Relaxed structures from a DFT study of interstitial N inside the layer in free-standing monolayer 2H-MoSe2

They can include metastable forms and reference structures, such as a clean host or a free molecule. Learned potentials proposed many of the starting structures, and made any amorphous part.

A slab (Mo36NSe72, net moment 1 μB), relaxed in HSE06:
109
Lattice="19.6876 0 0 -9.8438 17.05 0 0 0 19" pbc="T T F"
Se 8.261 16.132 7.168
Se 6.558 1.893 8.348
Se 4.919 4.733 8.349
Se 8.205 4.737 8.35
Se -1.639 16.104 8.35
Se -0.033 1.85 8.385
Se 16.429 1.829 8.405
Se 3.265 1.885 8.357
Se 9.852 1.894 8.352
Se 13.143 1.888 8.368
Se -1.646 4.713 8.368
Se 1.631 4.718 8.358
Se 11.49 4.733 8.357
Se 14.774 4.713 8.37
Se -3.283 7.569 8.36
Se -0.001 7.57 8.355
Se 3.284 7.578 8.351
Se 6.566 7.584 8.353
Se 9.844 7.584 8.358
Se 13.123 7.576 8.36
Se -4.93 10.421 8.36
Se -1.641 10.419 8.353
Se 1.649 10.424 8.354
Se 4.94 10.439 8.364
Se 8.207 10.438 8.369
Se 11.468 10.438 8.371
Se -6.586 13.267 8.368
Se -3.288 13.263 8.354
Se 0.008 13.265 8.353
Se 3.306 13.274 8.368
Se 6.608 13.322 8.4
Se 9.796 13.312 8.407
Se -8.26 16.094 8.382
Se -4.943 16.103 8.356
Se 1.667 16.107 8.362
Se 4.997 16.109 8.398
N 8.169 16.079 8.997
Mo 3.262 -0.001 10.014
Mo 6.557 -0.001 9.998
Mo 9.85 0 10.001
Mo 13.147 0.003 10.023
Mo 1.631 2.826 10.015
Mo 4.916 2.838 10
Mo 8.203 2.84 9.998
Mo 11.489 2.838 10.009
Mo 14.773 2.824 10.032
Mo 18.043 2.828 10.035
Mo -0.002 5.675 10.008
Mo 3.278 5.678 9.999
Mo 6.562 5.683 9.999
Mo 9.844 5.683 10.003
Mo 13.128 5.678 10.01
Mo 16.409 5.676 10.015
Mo -4.923 8.524 10.007
Mo -1.64 8.523 10.003
Mo 1.643 8.524 10
Mo 4.925 8.529 10.002
Mo 8.203 8.53 10.01
Mo 11.482 8.529 10.01
Mo -3.282 11.367 10.003
Mo 0.003 11.368 10.001
Mo 3.288 11.373 10.009
Mo 6.577 11.384 10.025
Mo 9.833 11.381 10.034
Mo 13.12 11.372 10.015
Mo -4.931 14.21 10.007
Mo -1.64 14.21 9.999
Mo 1.65 14.21 10.008
Mo 4.936 14.215 10.039
Mo 11.471 14.211 10.035
Mo 8.204 14.287 10.099
Mo 6.633 17.011 10.095
Mo 9.763 17.003 10.058
Se 6.561 1.893 11.647
Se 4.921 4.734 11.648
Se 8.201 4.734 11.649
Se 3.282 7.576 11.648
Se 0 13.263 11.65
Se -1.642 16.104 11.647
Se 0.001 1.88 11.676
Se 3.281 1.893 11.659
Se 9.841 1.892 11.651
Se 13.122 1.893 11.672
Se 16.408 1.892 11.7
Se -1.638 4.739 11.67
Se 1.641 4.731 11.655
Se 11.483 4.735 11.656
Se 14.766 4.735 11.666
Se -3.28 7.579 11.657
Se 0.002 7.577 11.651
Se 6.56 7.575 11.652
Se 9.843 7.576 11.656
Se 13.125 7.577 11.657
Se -4.92 10.42 11.656
Se -1.639 10.42 11.651
Se 1.642 10.419 11.651
Se 4.924 10.42 11.658
Se 8.201 10.416 11.674
Se 11.485 10.419 11.667
Se -6.559 13.262 11.67
Se -3.281 13.263 11.65
Se 3.277 13.259 11.669
Se 6.564 13.26 11.698
Se 9.844 13.262 11.702
Se -8.215 16.11 11.675
Se -4.927 16.105 11.653
Se 1.643 16.104 11.656
Se 4.923 16.105 11.695
Se 8.212 16.109 11.832

A slab (Mo36NSe72, charge -1, net moment 2 μB), relaxed in HSE06:
109
Lattice="19.6876 0 0 -9.8438 17.05 0 0 0 19" pbc="T T F"
Se 0.108 1.941 7.813
Se 6.565 1.887 7.844
Se 9.816 1.883 7.846
Se 13.044 1.858 7.81
Se -1.618 4.789 7.815
Se -3.275 7.604 7.842
Se 3.29 7.589 7.849
Se 13.13 7.578 7.848
Se -1.639 10.429 7.847
Se 1.641 10.427 7.849
Se 4.92 10.418 7.848
Se 11.493 10.412 7.847
Se -3.282 13.258 7.847
Se -0.009 13.257 7.846
Se 8.202 16.013 7.83
Se -8.169 16.084 7.811
Se -4.915 16.095 7.85
Se -1.651 16.093 7.846
Se 4.886 16.094 7.816
Se 3.31 1.889 7.852
Se 16.304 1.976 7.857
Se 4.933 4.738 7.853
Se 8.206 4.733 7.85
Se 11.486 4.727 7.857
Se 14.781 4.748 7.875
Se 1.664 4.76 7.85
Se 0.009 7.597 7.855
Se 6.57 7.579 7.851
Se 9.85 7.573 7.852
Se -4.919 10.422 7.85
Se 8.207 10.417 7.853
Se 6.546 13.25 7.853
Se 9.858 13.246 7.852
Se -6.556 13.254 7.851
Se 3.271 13.259 7.851
Se 1.616 16.087 7.851
N 18.056 0.96 9.5
Mo 4.943 2.835 9.5
Mo 8.191 2.836 9.5
Mo 11.448 2.815 9.5
Mo 14.583 2.821 9.5
Mo 1.703 2.871 9.5
Mo -1.571 2.957 9.5
Mo -3.221 5.735 9.5
Mo 0.015 5.701 9.5
Mo 3.298 5.701 9.5
Mo 6.571 5.685 9.5
Mo 9.844 5.678 9.5
Mo 13.12 5.698 9.5
Mo -4.918 8.532 9.5
Mo -1.642 8.547 9.5
Mo 1.653 8.54 9.5
Mo 4.929 8.528 9.5
Mo 8.209 8.523 9.5
Mo 11.491 8.525 9.5
Mo -6.56 11.363 9.5
Mo -3.279 11.371 9.5
Mo -0.002 11.371 9.5
Mo 3.281 11.366 9.5
Mo 6.555 11.358 9.5
Mo 9.857 11.355 9.5
Mo -8.187 14.215 9.5
Mo -4.916 14.202 9.5
Mo -1.647 14.203 9.5
Mo 1.623 14.197 9.5
Mo 4.903 14.219 9.5
Mo 8.203 14.155 9.5
Mo -9.748 17.001 9.5
Mo -6.557 17.031 9.5
Mo -3.28 17.046 9.5
Mo -0.023 17.04 9.5
Mo 3.254 17.029 9.5
Mo 6.471 17.008 9.5
Se 3.311 1.889 11.148
Se 16.304 1.975 11.144
Se 4.933 4.738 11.147
Se 8.206 4.733 11.15
Se 11.485 4.727 11.143
Se 14.78 4.748 11.126
Se 0.01 7.597 11.146
Se 6.57 7.579 11.149
Se 9.85 7.573 11.147
Se -4.919 10.422 11.15
Se 8.207 10.417 11.147
Se 6.546 13.249 11.147
Se 9.858 13.246 11.147
Se -6.556 13.254 11.149
Se 3.272 13.259 11.149
Se -4.915 16.095 11.15
Se 1.616 16.087 11.148
Se 0.109 1.941 11.187
Se 6.565 1.887 11.155
Se 9.816 1.883 11.153
Se 13.044 1.858 11.19
Se -1.618 4.789 11.186
Se 1.664 4.76 11.15
Se -3.275 7.604 11.159
Se 3.29 7.589 11.151
Se 13.13 7.578 11.152
Se -1.639 10.429 11.153
Se 1.641 10.427 11.151
Se 4.92 10.418 11.152
Se 11.493 10.413 11.152
Se -3.282 13.258 11.153
Se -0.009 13.257 11.153
Se 8.202 16.012 11.17
Se -8.169 16.084 11.188
Se -1.651 16.093 11.153
Se 4.886 16.094 11.184

A slab (Mo36NSe72, charge +1), relaxed in rev-vdW-DF2:
109
Lattice="19.8217 0 0 -9.9108 17.1661 0 0 0 19" pbc="T T F"
Se 3.329 1.903 7.824
Se 6.616 1.909 7.823
Se 9.904 1.909 7.822
Se 13.191 1.903 7.822
Se 0.074 1.951 7.831
Se 16.447 1.95 7.83
Se -1.651 4.82 7.78
Se 1.661 4.791 7.824
Se 4.962 4.772 7.828
Se 8.26 4.771 7.824
Se 11.558 4.772 7.827
Se 14.858 4.792 7.823
Se -3.307 7.641 7.829
Se 0.005 7.641 7.829
Se 3.31 7.635 7.823
Se 6.61 7.629 7.824
Se 9.91 7.629 7.825
Se 13.209 7.636 7.823
Se -4.954 10.491 7.825
Se -1.651 10.494 7.824
Se 1.652 10.491 7.824
Se 4.954 10.483 7.823
Se 8.26 10.484 7.829
Se 11.565 10.483 7.824
Se -6.598 13.342 7.83
Se -3.3 13.349 7.825
Se -0.003 13.349 7.824
Se 3.296 13.342 7.827
Se 6.593 13.333 7.823
Se 9.928 13.333 7.824
Se 8.262 16.13 7.83
Se -8.214 16.187 7.781
Se -4.943 16.209 7.829
Se -1.651 16.211 7.824
Se 1.64 16.209 7.827
Se 4.914 16.188 7.78
Mo 6.616 0.004 9.499
Mo 9.904 0.004 9.498
N 18.172 0.956 9.5
Mo 1.713 2.896 9.501
Mo 4.971 2.86 9.5
Mo 8.26 2.864 9.499
Mo 11.55 2.86 9.498
Mo 14.808 2.895 9.498
Mo -1.651 2.993 9.5
Mo -3.292 5.729 9.499
Mo -0.01 5.729 9.5
Mo 3.311 5.735 9.5
Mo 6.612 5.724 9.499
Mo 9.908 5.724 9.499
Mo 13.209 5.734 9.499
Mo -1.651 8.591 9.5
Mo 1.66 8.587 9.499
Mo 4.959 8.581 9.499
Mo 8.26 8.579 9.5
Mo 11.56 8.581 9.5
Mo 14.859 8.587 9.5
Mo -3.303 11.444 9.5
Mo 0 11.444 9.499
Mo 3.304 11.436 9.499
Mo 6.6 11.433 9.5
Mo 9.919 11.433 9.501
Mo 13.215 11.435 9.501
Mo 8.26 14.238 9.5
Mo -8.247 14.311 9.501
Mo -4.948 14.3 9.5
Mo -1.651 14.304 9.499
Mo 1.646 14.301 9.498
Mo 4.945 14.312 9.499
Mo -9.796 17.103 9.5
Mo 6.497 17.102 9.498
Mo -6.606 17.153 9.501
Mo 3.304 17.153 9.498
Se 3.33 1.903 11.177
Se 6.617 1.909 11.176
Se 9.904 1.909 11.175
Se 13.191 1.903 11.174
Se 16.446 1.95 11.168
Se 0.073 1.95 11.171
Se -1.651 4.82 11.22
Se 1.662 4.792 11.176
Se 4.962 4.772 11.171
Se 8.26 4.77 11.174
Se 11.558 4.771 11.17
Se 14.858 4.791 11.175
Se -3.307 7.641 11.17
Se 0.005 7.642 11.17
Se 3.31 7.635 11.176
Se 6.61 7.628 11.175
Se 9.909 7.628 11.175
Se 13.209 7.635 11.176
Se -4.954 10.491 11.175
Se -1.651 10.494 11.175
Se 1.652 10.491 11.174
Se 4.954 10.483 11.176
Se 8.26 10.484 11.172
Se 11.565 10.482 11.177
Se -6.598 13.342 11.172
Se -3.299 13.349 11.175
Se -0.002 13.349 11.174
Se 3.296 13.342 11.17
Se 6.592 13.334 11.176
Se 9.927 13.333 11.177
Se 8.261 16.129 11.169
Se -8.215 16.187 11.22
Se -4.942 16.209 11.171
Se -1.65 16.211 11.174
Se 1.641 16.21 11.169
Se 4.914 16.188 11.217

A slab (Mo36NSe72, net moment 1 μB), relaxed in rev-vdW-DF2:
109
Lattice="19.8217 0 0 -9.9108 17.1661 0 0 0 19" pbc="T T F"
Se 3.329 1.903 7.829
Se 6.615 1.905 7.825
Se 9.902 1.906 7.824
Se 13.189 1.904 7.826
Se 0.094 1.96 7.803
Se 16.426 1.961 7.801
Se -1.651 4.805 7.786
Se 1.662 4.792 7.827
Se 4.961 4.771 7.83
Se 8.259 4.769 7.827
Se 11.558 4.772 7.828
Se 14.857 4.793 7.826
Se -3.305 7.641 7.827
Se 0.002 7.64 7.827
Se 3.307 7.637 7.823
Se 6.609 7.629 7.827
Se 9.91 7.629 7.827
Se 13.212 7.638 7.824
Se -4.952 10.493 7.826
Se -1.652 10.495 7.825
Se 1.649 10.493 7.824
Se 4.951 10.485 7.824
Se 8.26 10.485 7.83
Se 11.569 10.485 7.825
Se -6.598 13.345 7.83
Se 3.296 13.345 7.827
Se 6.592 13.332 7.828
Se 9.928 13.332 7.83
Se -3.3 13.35 7.826
Se -0.003 13.35 7.825
Se 8.26 16.105 7.802
Se -8.227 16.194 7.79
Se -4.946 16.208 7.83
Se -1.652 16.209 7.826
Se 1.642 16.209 7.827
Se 4.925 16.194 7.787
Mo 6.614 0 9.501
Mo 9.904 0 9.5
N 18.171 0.954 9.499
Mo 1.708 2.893 9.5
Mo 4.973 2.859 9.501
Mo 8.259 2.862 9.5
Mo 11.546 2.859 9.499
Mo 14.811 2.893 9.498
Mo -1.651 2.964 9.499
Mo -3.291 5.732 9.498
Mo -0.011 5.732 9.499
Mo 3.311 5.738 9.5
Mo 6.61 5.724 9.5
Mo 9.908 5.724 9.5
Mo 13.208 5.739 9.499
Mo -4.958 8.589 9.5
Mo -1.651 8.592 9.499
Mo 1.656 8.589 9.499
Mo 4.956 8.583 9.5
Mo 8.259 8.58 9.501
Mo 11.563 8.583 9.501
Mo -6.604 11.438 9.502
Mo -3.301 11.445 9.5
Mo -0.001 11.445 9.499
Mo 3.301 11.438 9.499
Mo 6.598 11.43 9.5
Mo 9.922 11.43 9.501
Mo 8.259 14.242 9.501
Mo -8.244 14.311 9.502
Mo -4.947 14.301 9.502
Mo -1.651 14.303 9.5
Mo 1.645 14.301 9.499
Mo 4.941 14.311 9.499
Mo -9.822 17.115 9.501
Mo 6.52 17.116 9.499
Mo -6.605 17.151 9.502
Mo 3.302 17.151 9.498
Se 3.329 1.904 11.173
Se 6.616 1.906 11.177
Se 9.904 1.906 11.175
Se 13.19 1.904 11.17
Se 0.092 1.961 11.197
Se 16.426 1.961 11.195
Se -1.651 4.805 11.21
Se 1.661 4.793 11.171
Se 4.96 4.772 11.171
Se 8.259 4.77 11.173
Se 11.559 4.771 11.17
Se 14.858 4.793 11.17
Se -3.304 7.639 11.17
Se 0.002 7.64 11.17
Se 3.306 7.638 11.175
Se 6.608 7.629 11.173
Se 9.91 7.629 11.173
Se 13.213 7.637 11.176
Se -4.951 10.492 11.175
Se -1.651 10.494 11.174
Se 1.649 10.492 11.173
Se 4.95 10.485 11.175
Se 8.259 10.485 11.172
Se 11.569 10.484 11.177
Se -6.598 13.345 11.173
Se -3.299 13.349 11.176
Se -0.002 13.35 11.174
Se 3.296 13.345 11.17
Se 6.591 13.332 11.172
Se 9.927 13.332 11.173
Se 8.258 16.106 11.198
Se -8.228 16.195 11.214
Se -4.945 16.209 11.173
Se -1.651 16.209 11.175
Se 1.643 16.209 11.17
Se 4.924 16.195 11.21

A slab (Mo36NSe72, charge -1), relaxed in rev-vdW-DF2:
109
Lattice="19.8217 0 0 -9.9108 17.1661 0 0 0 19" pbc="T T F"
Se 3.331 1.904 7.832
Se 6.616 1.902 7.826
Se 9.902 1.902 7.826
Se 13.187 1.904 7.832
Se 0.128 1.982 7.769
Se 16.389 1.983 7.769
Se -1.652 4.788 7.802
Se 1.662 4.795 7.832
Se 4.96 4.772 7.831
Se 8.259 4.769 7.831
Se 11.558 4.772 7.831
Se 14.856 4.795 7.832
Se -3.303 7.639 7.829
Se -0.001 7.639 7.829
Se 3.303 7.641 7.826
Se 6.607 7.63 7.831
Se 9.911 7.63 7.831
Se 13.215 7.641 7.826
Se -4.95 10.494 7.828
Se -1.652 10.495 7.827
Se 1.647 10.494 7.828
Se 4.946 10.486 7.826
Se 8.259 10.486 7.831
Se 11.572 10.486 7.826
Se -6.599 13.348 7.829
Se 3.295 13.349 7.829
Se 6.59 13.33 7.832
Se 9.928 13.33 7.832
Se -3.3 13.35 7.827
Se -0.003 13.35 7.827
Se 8.259 16.064 7.767
Se -8.243 16.203 7.801
Se -4.948 16.208 7.829
Se -1.652 16.207 7.828
Se 1.645 16.208 7.829
Se 4.939 16.204 7.803
N 18.171 0.956 9.497
Mo -1.652 2.908 9.5
Mo 1.711 2.896 9.501
Mo 4.979 2.86 9.502
Mo 8.259 2.859 9.502
Mo 11.54 2.86 9.502
Mo 14.807 2.896 9.502
Mo -3.292 5.735 9.501
Mo -0.012 5.735 9.501
Mo 3.313 5.744 9.502
Mo 6.61 5.724 9.502
Mo 9.908 5.724 9.502
Mo 13.204 5.744 9.502
Mo -4.955 8.591 9.502
Mo -1.652 8.594 9.502
Mo 1.652 8.591 9.502
Mo 4.953 8.585 9.502
Mo 8.259 8.581 9.502
Mo 11.565 8.585 9.502
Mo -6.601 11.441 9.501
Mo -3.3 11.447 9.501
Mo -0.003 11.447 9.501
Mo 3.297 11.441 9.502
Mo 6.594 11.426 9.502
Mo 9.924 11.425 9.502
Mo 8.259 14.237 9.502
Mo -8.242 14.31 9.501
Mo -4.947 14.301 9.501
Mo -1.652 14.302 9.501
Mo 1.643 14.301 9.501
Mo 4.939 14.31 9.501
Mo -9.872 17.144 9.499
Mo 6.57 17.145 9.5
Mo -6.603 17.151 9.501
Mo -3.297 17.163 9.501
Mo -0.006 17.163 9.502
Mo 3.299 17.15 9.501
Se 3.331 1.904 11.171
Se 6.616 1.902 11.177
Se 9.902 1.902 11.177
Se 13.187 1.903 11.171
Se 0.126 1.981 11.232
Se 16.391 1.982 11.233
Se -1.652 4.788 11.2
Se 1.662 4.795 11.171
Se 4.96 4.771 11.173
Se 8.259 4.768 11.174
Se 11.558 4.772 11.173
Se 14.856 4.795 11.171
Se -3.302 7.639 11.174
Se -0.001 7.639 11.174
Se 3.303 7.641 11.178
Se 6.607 7.63 11.174
Se 9.911 7.63 11.174
Se 13.215 7.641 11.178
Se -4.95 10.494 11.175
Se -1.652 10.495 11.176
Se 1.647 10.494 11.175
Se 4.946 10.486 11.177
Se 8.259 10.486 11.173
Se 11.572 10.486 11.177
Se -6.599 13.349 11.173
Se 3.295 13.349 11.174
Se 6.59 13.331 11.171
Se 9.929 13.331 11.171
Se -3.301 13.35 11.176
Se -0.003 13.35 11.176
Se 8.26 16.066 11.233
Se -8.244 16.204 11.199
Se -4.949 16.208 11.173
Se -1.652 16.207 11.175
Se 1.645 16.208 11.174
Se 4.94 16.204 11.199
